Relaxed crystal structures

Y2WN4 (Pnma), relaxed in HSE06:
{"group": "Pbnm", "cell": {"a": 5.444, "b": 11.456, "c": 6.88}, "sites": [["Y", "4a", 0, 0, 0], ["Y", "4c", 0.9922, 0.2782, 0.25], ["W", "4c", 0.4324, 0.0962, 0.25], ["N", "4c", 0.7777, 0.0926, 0.25], ["N", "4c", 0.2207, 0.4513, 0.25], ["N", "8d", 0.2773, 0.1648, 0.0397]]}

Y2MoN4 (Pnma), relaxed in HSE06:
{"group": "Pbnm", "cell": {"a": 5.417, "b": 11.425, "c": 6.877}, "sites": [["Y", "4a", 0, 0, 0], ["Y", "4c", 0.9928, 0.2784, 0.25], ["Mo", "4c", 0.4315, 0.0964, 0.25], ["N", "4c", 0.7756, 0.0929, 0.25], ["N", "4c", 0.2215, 0.4517, 0.25], ["N", "8d", 0.2771, 0.1647, 0.0411]]}

Li3YN2 (Ia-3), relaxed in HSE06:
{"group": "Ia-3", "cell": {"a": 10.409}, "sites": [["Li", "48e", 0.1611, 0.3989, 0.1099], ["Y", "16c", 0.126, 0.126, 0.126], ["N", "8a", 0, 0, 0], ["N", "24d", 0.2528, 0, 0.25]]}

Li6YN3 (C2/m), relaxed in HSE06:
{"group": "C2/m", "cell": {"a": 15.617, "b": 3.564, "c": 7.59, "beta": 100.53}, "sites": [["Y", "4i", 0.0837, 0, 0.7932], ["N", "4i", 0.4963, 0, 0.7314], ["N", "4i", 0.164, 0, 0.0773], ["N", "4i", 0.1696, 0, 0.5779], ["Li", "4i", 0.0961, 0, 0.3064], ["Li", "4i", 0.5841, 0, 0.0997], ["Li", "4i", 0.5734, 0, 0.513], ["Li", "4i", 0.2751, 0, 0.9301], ["Li", "4i", 0.2646, 0, 0.2844], ["Li", "4i", 0.7049, 0, 0.4308]]}
